Relaxed structures: amorphous SiO2/HfO2 with an oxide layer of 75% Pa and 25% Zr

Each slab has the added oxide between SiO2 below and HfO2 above. Learned potentials melted, quenched and relaxed it. DFT then relaxed only its middle, for up to 12 steps.

A slab (Hf24O115Pa6Si24Zr2), relaxed in r2SCAN:
171
Lattice="10.5 0 0 0 10.5 0 0 0 29" pbc="T T F"
O 1.223 1.496 5.135
O 0.797 4.043 5.128
O 8.543 4.627 5.104
O 10.306 6.548 5.125
O 3.434 2.932 5.419
O 5.775 4.204 5.364
O 0.224 9.252 5.463
Si 10.056 5 5.608
Si 1.808 2.898 5.744
Si 1.114 0.074 5.916
Si 7.151 4.893 5.928
O 6.842 6.506 5.96
O 2.092 7.518 5.956
Si 0.482 7.724 6.008
O 2.669 10.062 5.969
Si 4.738 3.371 6.322
O 4.549 8.046 6.266
Si 3.081 8.616 6.603
Si 5.918 7.465 6.897
O 5.706 2.26 7.092
O 10.038 4.964 7.239
O 0.391 0.531 7.284
O 1.788 3.089 7.381
O 7.397 4.171 7.374
O 6.677 8.809 7.378
O 8.363 1.619 7.469
O 4.088 4.281 7.518
O 0.072 7.45 7.583
Si 7.131 2.637 7.859
Si 9.507 0.617 8.091
O 1.87 5.605 8.243
O 5.611 6.534 8.189
O 2.691 8.867 8.169
O 8.942 9.605 8.196
Si 2.647 4.184 8.254
Si 0.286 5.98 8.264
Si 7.537 9.067 8.724
O 9.709 1.305 9.548
O 7.288 2.629 9.485
O 7.913 7.775 9.65
O 6.706 10.176 9.581
O 9.995 6.087 9.687
Si 2.958 8.493 9.701
O 2.502 3.573 9.777
O 4.094 5.378 9.765
Si 5.16 6.582 9.795
O 4.501 8.086 9.934
Si 8.555 2.095 10.368
O 2.005 7.311 10.367
Si 9.197 7.243 10.521
Si 3.661 4.167 10.741
O 2.257 9.638 10.675
O 4.731 2.947 10.9
O 10.199 8.494 10.876
O 9.213 3.282 11.217
Si 6.783 10.482 11.16
O 5.832 6.268 11.269
Si 1.262 8.457 11.299
O 7.974 1.032 11.455
O 5.479 0.627 11.906
O 8.743 6.674 11.959
O 6.965 9.153 12.018
O 3.477 4.753 12.237
Si 4.785 2.067 12.254
O 0.68 2.019 12.491
Si 10.011 3.168 12.61
O 3.296 1.626 12.712
O 0.156 4.624 12.886
O 1.514 8.275 12.877
O 7.512 4.818 13.33
Pa 5.155 5.733 13.334
O 5.615 2.909 13.354
Si 8.285 6.24 13.43
Si 1.94 1.877 13.509
O 4.741 7.913 13.523
O 9.093 2.631 13.85
Pa 6.262 9.495 14.001
O 8.649 9.27 14.095
O 7.103 7.155 14.176
O 2.033 3.209 14.435
O 3.195 6.22 14.431
Pa 1.168 5.573 14.483
O 4.392 10.168 14.541
Hf 7.198 3.137 14.628
O 9.413 6.423 14.604
Pa 2.867 8.601 14.62
O 1.534 0.738 14.655
O 7.332 0.951 14.659
Pa 9.43 0.363 14.947
O 5.65 4.925 15.19
O 1.21 7.424 15.363
O 0.474 4.27 16.068
Zr 8.233 7.532 16.143
O 8.21 4.451 16.224
O 6.632 8.988 16.174
O 9.994 1.612 16.345
Zr 1.512 2.387 16.334
O 6.272 2.726 16.407
O 3.243 8.762 16.593
O 9.337 9.25 16.581
O 3.114 3.285 17.013
Pa 6.282 4.497 17.349
O 6.921 6.495 17.493
Hf 9.807 4.703 17.681
O 9.317 6.699 17.713
O 1.725 0.856 17.837
O 4.528 0.545 18.018
Hf 6.249 9.908 17.95
O 7.924 0.679 18.081
O 4.341 5.521 18.133
O 1.18 5.849 18.105
O 0.727 3.264 18.415
O 0.926 8.94 18.395
Hf 2.917 9.588 18.372
Hf 2.606 4.507 18.498
Hf 9.534 9.68 18.578
O 8.411 3.679 18.742
O 4.965 8.599 18.747
O 7.695 8.712 18.767
O 6.002 2.997 19.245
Hf 1.252 1.722 19.594
Hf 4.548 1.717 19.646
Hf 7.806 1.976 19.569
Hf 4.49 6.885 19.633
Hf 8.162 6.889 19.556
Hf 0.94 7.21 19.605
O 2.917 2.954 19.803
O 2.785 8.105 19.76
O 9.841 0.812 19.907
O 9.709 8.274 20.043
O 2.817 0.396 20.123
O 6.26 0.529 20.09
O 9.799 5.7 20.057
O 6.345 6.02 20.094
O 2.786 5.695 20.183
O 1.044 1.681 21.747
O 4.551 1.677 21.741
O 8.056 1.678 21.742
O 4.56 6.932 21.747
O 1.054 6.933 21.756
O 8.055 6.931 21.751
O 1.051 4.407 21.945
O 4.554 4.404 21.932
O 8.054 4.403 21.941
O 8.054 9.65 21.943
O 1.049 9.653 21.948
O 4.55 9.652 21.941
Hf 2.8 0.27 22.23
Hf 6.303 0.266 22.224
Hf 9.8 0.27 22.231
Hf 2.805 5.523 22.231
Hf 6.304 5.521 22.229
Hf 9.802 5.522 22.237
Hf 1.05 2.934 23.331
Hf 4.552 2.935 23.323
Hf 8.051 2.93 23.328
Hf 1.051 8.186 23.341
Hf 4.553 8.183 23.334
Hf 8.052 8.183 23.337
O 2.8 1.642 23.698
O 6.303 1.638 23.693
O 9.798 1.639 23.704
O 2.81 6.891 23.706
O 6.303 6.888 23.707
O 9.801 6.89 23.713
O 2.805 4.083 23.753
O 6.299 4.08 23.754
O 9.8 4.081 23.761
O 2.801 9.334 23.761
O 6.301 9.332 23.757
O 9.8 9.334 23.765

A slab (Hf24O115Pa6Si24Zr2), relaxed in r2SCAN:
171
Lattice="10.5 0 0 0 10.5 0 0 0 30" pbc="T T F"
O 5.078 5.465 5.404
O 4.267 8.167 5.351
O 4.216 2.88 5.479
O 3.462 0.288 5.594
O 9.48 2.924 5.791
O 6.843 3.628 5.843
O 1.594 2.156 5.873
Si 5.203 6.975 6.03
O 1.657 8.867 5.99
Si 5.261 3.991 6.104
O 6.788 7.422 6.132
Si 3.259 9.254 6.101
O 10.28 0.239 6.226
Si 3.172 1.799 6.15
O 8.656 5.58 6.314
Si 0.085 1.847 6.422
Si 8.335 3.964 6.418
O 9.494 8.159 6.362
Si 0.212 9.227 6.713
Si 8.275 7.118 6.794
O 4.516 6.729 7.47
O 4.916 3.97 7.717
O 3.715 9.208 7.672
O 3.427 1.845 7.761
O 0.013 2.103 8.024
O 8.313 3.641 7.998
O 0.502 9.185 8.332
O 8.092 7.309 8.414
Si 3.869 7.798 8.469
Si 4.4 2.756 8.69
Si 9.313 2.744 8.892
O 2.362 7.375 8.897
O 5.733 1.923 9.085
Si 1.001 8.085 9.406
O 8.339 1.69 9.581
O 10.337 6.982 9.611
O 4.853 7.974 9.759
O 10.11 3.726 9.949
Si 8.744 7.179 9.889
O 3.457 3.039 9.989
Si 6.862 1.623 10.229
O 1.668 0.954 10.486
O 8.402 8.57 10.589
O 1.156 8.928 10.776
O 8.222 5.987 10.883
O 6.968 0.211 11.028
Si 2.535 2.205 11.055
O 3.143 6.819 11.212
O 6.616 2.794 11.333
Si 4.483 7.711 11.316
O 9.684 0.146 11.415
Si 0.242 4.171 11.38
Si 0.781 10.391 11.367
Si 8.259 9.836 11.563
O 1.43 3.149 11.747
O 0.943 5.616 11.67
O 4.147 9.101 12.098
O 3.572 1.668 12.201
O 5.492 6.874 12.288
O 9.472 4.228 12.389
Si 8.445 5.491 12.434
Si 2.16 6.382 12.408
Si 6.755 3.05 12.908
O 1.34 10.466 12.896
O 7.103 4.671 13.078
O 8.001 9.346 13.074
O 1.735 7.7 13.262
O 3.141 5.52 13.389
O 8.845 6.693 13.403
O 7.817 2.038 13.556
Si 3.864 2.154 13.725
O 5.3 2.994 13.677
Pa 2.921 9.41 13.774
Pa 5.095 5.921 14.17
O 2.685 3.084 14.256
O 3.875 0.842 14.696
Zr 8.444 8.226 14.666
O 4.003 7.773 14.826
O 9.341 0.161 14.986
Si 8.1 1.23 14.956
O 6.674 7.058 15.027
O 10.424 4.163 15.283
O 6.802 0.421 15.392
O 4.175 4.715 15.674
Pa 1.761 3.943 15.943
O 10.156 8.334 15.914
O 2.245 9.502 15.927
O 1.37 1.626 16.113
O 8.432 2.345 16.085
O 8.838 6.227 16.307
O 6.787 4.738 16.549
O 7.479 8.79 16.649
Zr 8.791 4.178 16.686
O 1.847 6.406 16.664
Pa 0.247 10.329 16.662
Hf 3.317 7.84 16.791
Hf 3.335 0.95 17.023
O 4.567 9.69 17.026
O 5.379 1.82 17.059
Hf 5.12 3.773 17.185
Hf 7.015 6.942 17.176
O 4.905 6.644 17.287
Hf 6.372 10.434 17.281
O 3.121 3.076 17.365
Hf 10.46 6.838 17.483
O 0.067 4.585 17.821
O 9.171 0.423 18.042
O 1.735 0.393 18.226
O 0.672 8.514 18.305
O 8.587 7.08 18.619
O 8.301 4.069 18.802
O 3.245 7.891 18.814
O 3.921 0.911 19.019
O 5.334 4.594 18.997
O 6.191 7.907 19.058
O 6.753 0.43 19.312
Hf 4.695 6.497 19.467
O 0.579 6.236 19.695
Hf 10.085 4.325 19.835
O 0.489 2.483 19.903
Pa 9.011 0.741 20.064
Hf 1.985 1.038 20.172
Pa 1.683 7.996 20.262
Hf 7.662 7.505 20.36
O 0.357 10.232 20.436
Hf 6.96 4.25 20.45
Hf 5.095 1 20.57
O 5.952 2.646 20.759
O 6.153 6.12 20.81
O 3.214 6.39 20.834
O 8.627 2.769 20.913
O 8.664 5.711 20.904
O 8.409 9.337 20.896
O 3.051 9.648 20.903
O 3.381 2.203 21.01
O 1.928 0.776 22.562
O 7.178 0.773 22.563
O 1.928 4.274 22.564
O 7.175 4.276 22.564
O 1.928 7.775 22.562
O 7.178 7.771 22.562
O 4.455 0.776 22.763
O 9.708 0.772 22.762
O 4.456 4.278 22.763
O 9.706 4.27 22.763
O 4.457 7.776 22.761
O 9.706 7.773 22.76
Hf 3.345 2.526 23.047
Hf 8.595 2.521 23.048
Hf 3.344 6.027 23.048
Hf 8.595 6.022 23.047
Hf 3.345 9.525 23.047
Hf 8.596 9.524 23.047
Hf 5.931 0.774 24.15
Hf 0.681 4.27 24.15
Hf 0.681 7.771 24.149
Hf 5.933 7.774 24.149
Hf 0.684 0.771 24.15
Hf 5.93 4.275 24.151
O 1.979 2.523 24.52
O 7.226 2.523 24.519
O 1.979 6.025 24.521
O 7.23 6.027 24.522
O 1.979 9.523 24.52
O 7.228 9.526 24.519
O 4.785 2.527 24.575
O 10.038 2.521 24.575
O 4.788 6.028 24.574
O 10.039 6.022 24.572
O 4.787 9.524 24.574
O 10.038 9.522 24.574

A slab (Hf24O115Pa6Si24Zr2), relaxed in r2SCAN:
171
Lattice="10.5 0 0 0 10.5 0 0 0 30" pbc="T T F"
O 6.141 0.869 5.367
O 5.346 5.989 5.545
O 4.824 8.987 5.488
O 6.362 3.542 5.594
O 8.602 1.873 5.654
O 3.577 0.885 5.988
Si 7.016 2.098 5.994
Si 4.957 0.007 6.095
O 0.947 1.643 6.128
O 10.083 3.88 6.117
O 1.465 5.712 6.222
O 9.335 6.486 6.178
Si 5.143 7.518 6.155
Si 9.977 2.309 6.463
Si 5.979 4.816 6.524
O 6.708 7.78 6.635
Si 10.425 5.354 6.673
Si 2.174 0.802 6.808
O 1.809 9.721 6.78
O 3.753 7.246 7.018
Si 7.979 6.825 7.053
O 7.331 5.355 7.243
Si 2.366 6.455 7.372
O 6.782 2.084 7.607
O 5.356 10.391 7.693
O 5.014 4.557 7.804
O 1.222 7.476 7.918
O 9.706 1.882 8.009
Si 1.21 9.049 8.127
O 10.347 5.186 8.289
O 2.41 1.189 8.404
O 8.545 7.534 8.373
O 10.334 9.829 8.403
Si 6.513 0.741 8.464
O 2.702 5.34 8.499
O 7.905 10.429 8.482
Si 9.359 0.531 8.844
Si 4.13 4.897 9.12
O 1.067 3.174 9.534
O 2.171 9.293 9.454
Si 2.45 2.336 9.562
Si 10.461 4.322 9.65
O 3.703 3.369 9.655
O 7.012 6.278 9.845
Si 8.041 7.501 9.907
O 6.09 1.095 9.994
O 8.962 3.752 10.037
O 4.562 5.832 10.34
O 9.504 0.792 10.428
O 7.26 8.758 10.521
O 2.387 1.243 10.724
O 0.396 5.273 10.909
Si 2.254 10.119 10.857
Si 6.026 5.833 11.033
O 9.11 7.14 11.131
O 6.47 4.298 11.236
Si 8 3.757 11.348
Si 6.253 1.452 11.565
O 0.815 9.804 11.591
Si 9.974 0.158 11.845
O 7.644 2.255 11.828
O 3.508 9.705 11.81
Si 9.841 5.923 11.947
O 4.882 1.924 12.249
O 6.183 6.783 12.318
O 8.751 4.77 12.386
Hf 6.918 8.675 12.481
O 6.455 0.153 12.601
O 8.873 9.663 12.553
O 2.171 1.026 13.01
O 10.037 1.293 13.037
O 0.001 6.377 13.367
Pa 4.121 0.346 13.557
O 5.108 8.84 13.827
O 0.794 3.965 14.119
Pa 1.274 1.923 14.466
O 7.575 8.726 14.469
Pa 8.45 0.223 14.588
O 3.453 2.446 14.586
Si 0.329 5.412 14.657
O 7.912 2.239 14.78
O 2.603 10.311 15.151
O 10.451 0.207 15.291
Hf 5.848 7.838 15.438
O 9.439 5.13 15.547
O 1.386 6.055 15.707
O 5.33 1.201 15.969
Zr 8.04 3.644 16.166
O 4.575 6.456 16.219
O 7.221 6.486 16.193
Hf 1.219 9.315 16.236
Hf 4.294 2.869 16.342
O 6.038 3.985 16.344
O 9.964 8.174 16.3
O 2.047 2.758 16.603
O 8.022 0.189 16.721
O 9.879 2.602 16.704
O 5.751 9.086 16.862
O 2.583 8.215 17.201
Si 0.726 3.124 17.427
Pa 9.25 6.606 17.391
Pa 2.676 6.219 17.583
O 1.121 0.035 17.734
Zr 5.85 0.33 17.749
Hf 5.951 5.713 17.726
O 4.013 4.476 17.789
O 0.663 4.615 18.019
O 8.052 4.788 17.99
O 7.551 2.332 18.189
O 4.203 1.99 18.28
Pa 9.102 0.883 18.49
O 0.595 7.098 18.501
O 7.524 7.282 18.527
O 4.426 6.91 18.712
O 0.775 2.257 18.83
O 4.305 10.076 18.923
Hf 2.557 0.783 18.998
O 7.216 10.305 19.233
O 9.639 9.544 19.363
O 5.97 4.709 19.569
Hf 4.287 3.491 19.898
Hf 7.681 3.567 19.943
O 2.583 4.712 19.965
Hf 4.06 8.412 20.036
Hf 0.672 8.357 20.074
Hf 7.749 8.534 20.053
Hf 0.809 3.893 20.153
O 9.446 4.53 20.235
O 2.146 9.795 20.167
O 9.101 1.887 20.367
O 2.601 2.138 20.507
O 5.919 2.363 20.544
O 2.414 7.328 20.529
O 9.404 7.42 20.6
O 5.915 7.843 20.59
O 0.665 3.364 22.167
O 4.159 3.366 22.165
O 7.667 3.363 22.164
O 0.664 8.613 22.162
O 4.159 8.616 22.162
O 7.667 8.614 22.159
O 0.668 0.837 22.357
O 4.167 0.841 22.356
O 7.668 0.838 22.358
O 0.67 6.085 22.358
O 4.167 6.089 22.357
O 7.669 6.087 22.351
Hf 2.417 1.958 22.649
Hf 5.918 1.956 22.648
Hf 9.419 1.955 22.649
Hf 2.417 7.207 22.648
Hf 5.919 7.205 22.643
Hf 9.42 7.204 22.645
Hf 4.167 4.623 23.748
Hf 7.669 4.621 23.744
Hf 0.667 9.868 23.747
Hf 4.166 9.872 23.746
Hf 7.668 9.868 23.745
Hf 0.668 4.62 23.751
O 2.416 3.33 24.121
O 5.917 3.331 24.116
O 9.418 3.328 24.12
O 2.415 8.58 24.117
O 5.917 8.579 24.111
O 9.417 8.577 24.114
O 2.418 0.521 24.176
O 5.917 0.519 24.174
O 9.418 0.518 24.176
O 2.42 5.772 24.178
O 5.92 5.771 24.172
O 9.417 5.771 24.174

A slab (Hf24O115Pa6Si24Zr2), relaxed in r2SCAN:
171
Lattice="10.5 0 0 0 10.5 0 0 0 30" pbc="T T F"
O 1.266 4.502 5.406
O 0.423 7.21 5.514
O 9.204 5.132 5.583
O 2.024 1.841 5.731
O 6.231 4.824 5.771
O 7.524 7.031 5.84
O 1.295 9.807 5.799
O 6.347 9.361 5.921
Si 0.225 5.643 5.971
O 9.134 9.117 5.954
O 3.734 3.728 6.115
Si 2.143 3.384 6.235
Si 7.704 5.474 6.177
Si 0.193 8.676 6.239
O 3.873 10.435 6.323
Si 7.675 8.526 6.401
Si 2.305 0.413 6.465
Si 4.957 4.532 6.799
Si 5.14 9.681 6.996
O 4.251 5.845 7.438
O 0.579 5.734 7.564
O 7.866 5.01 7.726
O 4.654 8.32 7.735
O 1.551 3.405 7.777
O 0.396 8.59 7.831
O 2.048 0.667 8.049
O 5.615 3.677 8.016
O 7.579 8.41 8.027
O 5.914 10.472 8.198
O 7.849 2.363 8.465
Si 7.139 3.821 8.545
Si 4.088 7.032 8.525
Si 1.022 4.642 8.689
O 2.556 7.418 8.876
Si 7.001 9.549 9.021
Si 1.189 8.236 9.179
O 10.374 1.416 9.254
O 8.29 10.44 9.335
Si 1.33 0.714 9.486
Si 8.764 1.45 9.492
O 2.36 4.971 9.561
O 4.682 6.323 9.848
O 10.376 4.712 9.891
O 0.193 7.287 10.001
O 1.339 9.645 10
O 6.899 4.065 10.12
O 6.464 8.852 10.347
Si 3.552 5.365 10.583
O 8.24 6.111 10.577
O 2.131 1.492 10.661
Si 9.862 6.102 10.69
O 8.505 1.807 11.037
O 4.083 3.991 11.2
Si 7.397 4.948 11.367
O 3.036 6.369 11.749
Si 6.48 8.825 11.968
Zr 3.259 2.385 12.096
O 8.46 4.072 12.253
O 9.992 6.44 12.295
O 5.051 8.156 12.303
O 6.236 5.33 12.421
O 10.11 9.058 12.432
Si 8.72 2.495 12.465
O 6.464 10.355 12.461
O 7.727 8.006 12.6
Si 3.663 7.502 12.715
O 5.069 2.042 12.889
Si 9.295 7.751 13.019
O 2.497 8.549 13.034
O 10.094 2.155 13.208
O 2.493 3.834 13.325
Pa 1.07 10.207 13.302
O 2.503 1.038 13.463
Si 6.174 1.02 13.557
O 7.605 1.913 13.579
O 3.947 6.707 14.133
Pa 5.067 4.693 14.158
O 9.526 7.697 14.607
O 10.017 0.094 14.726
Si 1.684 4.219 14.664
O 0.737 5.537 14.789
O 5.873 0.404 14.979
O 5.483 3.21 15.368
O 1.442 9.136 15.364
Pa 9.282 1.933 15.544
O 0.968 3.011 15.488
O 6.272 5.531 15.501
O 8.675 4.002 15.58
Pa 2.269 7.206 15.636
O 2.89 4.705 15.721
O 8.153 10.087 16.26
Zr 9.656 5.653 16.471
Pa 9.846 9.082 16.492
O 7.467 2.003 16.745
Hf 6.819 3.973 16.821
O 0.598 7.19 16.902
O 8.55 7.362 16.939
Hf 6.251 0.112 16.983
O 10.402 1.059 17.153
O 3.519 2.306 17.245
O 3.379 7.162 17.25
Hf 1.98 3.438 17.34
O 4.357 10.236 17.289
O 0.137 4.461 17.777
O 8.209 5.046 17.902
O 6.582 8.916 18.224
O 5.841 6.006 18.333
O 6.096 3.414 18.591
O 2.782 4.779 18.578
Hf 7.496 7.051 18.622
Hf 3.721 0.994 18.672
O 9.692 9.51 18.773
O 2.056 10.306 18.824
O 5.871 0.861 18.943
Hf 4.086 6.31 18.994
Hf 0.111 0.936 19.185
O 1.672 2.382 19.165
O 9.322 2.425 19.559
O 9.307 6.579 19.572
Hf 9.518 4.471 19.695
O 4.171 8.058 19.912
Hf 6.042 9.519 20.165
O 4.231 2.544 20.275
Pa 6.422 2.635 20.383
Hf 2.591 3.837 20.408
O 1.065 7.722 20.379
O 7.524 8.089 20.419
Hf 2.452 9.092 20.367
Hf 9.707 8.381 20.467
O 7.646 4.447 20.632
O 0.732 4.734 20.728
O 3.989 5.274 20.786
O 4.143 10.415 20.768
O 7.389 0.363 20.867
O 0.546 10.332 20.869
O 2.402 3.907 22.447
O 5.905 3.898 22.45
O 9.402 3.902 22.447
O 2.397 9.153 22.446
O 9.393 9.152 22.45
O 5.903 9.149 22.452
O 2.402 1.177 22.648
O 2.4 6.429 22.632
O 5.899 6.423 22.64
O 9.397 6.427 22.636
O 5.902 1.174 22.655
O 9.4 1.177 22.651
Hf 0.649 0.063 22.936
Hf 4.15 0.063 22.942
Hf 7.651 0.06 22.943
Hf 0.648 5.312 22.925
Hf 4.148 5.31 22.93
Hf 7.649 5.308 22.93
Hf 2.402 2.649 24.032
Hf 5.904 2.645 24.037
Hf 9.404 2.648 24.035
Hf 2.398 7.893 24.026
Hf 5.9 7.89 24.03
Hf 9.398 7.891 24.029
O 0.651 3.938 24.398
O 4.149 3.936 24.402
O 7.654 3.935 24.405
O 0.645 9.182 24.401
O 4.145 9.181 24.404
O 7.647 9.179 24.41
O 0.653 1.497 24.463
O 4.151 1.497 24.469
O 7.653 1.495 24.471
O 0.65 6.742 24.452
O 4.146 6.741 24.456
O 7.649 6.739 24.457

A slab (Hf24O115Pa6Si24Zr2), relaxed in r2SCAN:
171
Lattice="10.5 0 0 0 10.5 0 0 0 30" pbc="T T F"
O 4.432 2.27 5.334
O 1.666 3.479 5.451
O 6.175 0.134 5.619
O 9.395 3.806 5.678
O 7.003 2.709 5.752
O 8.606 9.774 6.003
Si 5.783 1.675 6.061
Si 3.135 2.977 6.067
O 7.207 5.324 6.294
O 6.801 7.912 6.276
O 0.163 8.031 6.326
Si 0.353 3.848 6.402
Si 7.929 3.869 6.405
Si 7.053 9.508 6.445
O 0.58 0.2 6.559
O 3.737 4.37 6.632
Si 10.016 9.482 6.742
O 2.503 6.864 6.779
O 0.433 5.36 7.019
O 2.725 1.775 7.072
Si 6.63 6.561 7.181
Si 0.928 6.899 7.232
Si 3.577 5.791 7.378
O 0.365 2.667 7.549
O 5.041 6.431 7.47
Si 1.262 1.297 7.562
O 5.627 1.62 7.696
O 8.175 3.65 7.991
O 6.676 9.743 8.018
O 9.646 9.429 8.31
O 7.392 6.573 8.626
Si 6.426 0.661 8.753
O 2.892 5.455 8.809
O 0.65 7.372 8.787
O 1.536 0.612 8.991
O 7.923 1.244 9.016
Si 8.019 2.837 9.385
Si 10.269 8.547 9.515
O 9.321 5.516 10.005
Si 8.171 6.644 10.032
O 5.589 0.333 10.093
O 6.578 3.243 10.107
Si 2.762 4.774 10.269
O 8.973 8.013 10.302
O 9.308 3.031 10.353
O 3.858 3.529 10.418
O 4.978 8.163 10.427
Si 1.707 0.083 10.487
O 1.216 4.303 10.482
O 0.659 9.351 10.594
Si 10.116 4.376 10.821
O 3.193 10.027 10.766
Si 4.75 9.702 10.885
Si 5.314 3.294 11.158
O 7.074 6.505 11.206
O 3.265 5.92 11.312
O 1.483 1.28 11.52
Pa 5.13 6.674 11.942
O 5.511 4.612 12.135
O 5.374 2.173 12.311
O 9.94 4.65 12.389
O 5.161 9.605 12.472
Zr 2.014 1.934 13.288
O 2.239 3.908 13.556
O 7.707 4.65 13.833
Si 9.262 5.105 13.794
Si 5.95 9.209 13.837
O 5.84 7.566 13.857
O 7.977 1.975 14.04
O 9.343 6.713 14.017
O 0.367 1.507 14.131
O 10.115 9.211 14.143
O 7.324 9.911 14.064
Pa 6.311 3.08 14.171
O 3.282 0.804 14.312
O 3.622 6.138 14.505
Si 3.089 4.601 14.735
O 4.468 3.723 14.763
Pa 9.227 0.454 14.905
O 10.15 4.453 14.961
Si 9.784 7.883 15.029
O 4.904 9.331 15.161
Si 4.068 0.238 15.6
O 5.268 1.294 15.931
O 6.764 6.342 15.911
Hf 4.856 7.087 15.856
O 0.63 7.563 15.902
O 8.616 8.351 16.091
O 2.293 4.386 16.187
O 9.724 2.165 16.494
O 6.806 3.479 16.541
O 7.912 0.365 16.745
O 3.07 10.178 16.722
Hf 0.105 3.973 16.768
O 0.141 10.203 16.806
O 4.755 5.301 16.878
Zr 1.599 8.801 17.117
O 3.185 7.299 17.22
Hf 6.553 1.694 17.503
O 9.037 5.12 17.502
Pa 6.89 5.375 17.626
Hf 7.544 9.006 17.647
O 5.864 7.734 17.838
Hf 3.01 5.38 17.94
O 1.029 5.432 18.11
Hf 9.932 0.973 18.183
O 0.72 2.651 18.387
O 5.972 10.423 18.377
O 8.228 2.114 18.781
O 8.336 7.423 18.844
O 5.087 2.295 18.892
O 0.997 8.111 18.934
O 8.751 9.906 19.018
Hf 10.011 6.234 19.139
O 4.62 5.665 19.356
O 1.283 0.362 19.456
O 2.859 3.893 19.568
O 6.779 4.268 19.716
O 9.591 4.551 20.047
Hf 1.521 2.244 20.121
Pa 4.965 7.773 20.109
O 3.696 9.597 20.071
Hf 5.174 0.489 20.164
Pa 4.824 3.758 20.432
Hf 8.416 3.104 20.494
Hf 1.521 9.074 20.619
O 6.443 9.407 20.633
Hf 8.537 8.682 20.664
O 3.43 1.765 20.911
O 10.136 2.006 20.899
O 6.627 6.917 20.949
O 9.952 7.069 20.939
O 3.031 7.313 20.927
O 6.509 1.949 20.993
O 10.212 9.512 21.157
O 1.403 0.183 22.55
O 4.905 0.187 22.55
O 4.901 5.435 22.549
O 8.411 0.182 22.55
O 1.402 5.433 22.551
O 8.411 5.434 22.55
O 1.403 2.711 22.746
O 4.9 2.714 22.743
O 8.4 2.711 22.748
O 1.399 7.961 22.749
O 4.899 7.962 22.746
O 8.397 7.96 22.748
Hf 3.151 1.599 23.033
Hf 6.649 1.601 23.034
Hf 10.152 1.598 23.033
Hf 6.648 6.85 23.036
Hf 10.149 6.848 23.036
Hf 3.148 6.85 23.035
Hf 1.402 4.184 24.135
Hf 4.9 4.185 24.133
Hf 8.403 4.185 24.134
Hf 1.4 9.435 24.135
Hf 4.9 9.436 24.135
Hf 8.4 9.434 24.135
O 3.15 0.23 24.506
O 6.652 0.23 24.505
O 10.152 0.228 24.508
O 3.15 5.481 24.508
O 6.651 5.479 24.505
O 10.153 5.479 24.51
O 3.152 3.039 24.559
O 6.648 3.04 24.559
O 10.152 3.038 24.557
O 3.151 8.29 24.561
O 6.646 8.289 24.563
O 10.148 8.288 24.56
